Relaxed crystal structures

CrF2 (P21/c), relaxed in PBE+U:
{"group": "P2_1/n", "cell": {"a": 3.652, "b": 4.757, "c": 4.858, "beta": 98.94}, "sites": [["Cr", "2a", 0, 0, 0], ["F", "4e", 0.0539, 0.2984, 0.2955]]}

ScCrF5 (C2/c), relaxed in r2SCAN+U+rVV10:
{"group": "C2/c", "cell": {"a": 3.999, "b": 9.968, "c": 10.323, "beta": 98.56}, "sites": [["Cr", "4a", 0, 0, 0], ["Sc", "4e", 0, 0.7038, 0.25], ["F", "4e", 0, 0.187, 0.25], ["F", "8f", 0.423, 0.0607, 0.1096], ["F", "8f", 0.4799, 0.3434, 0.1115]]}
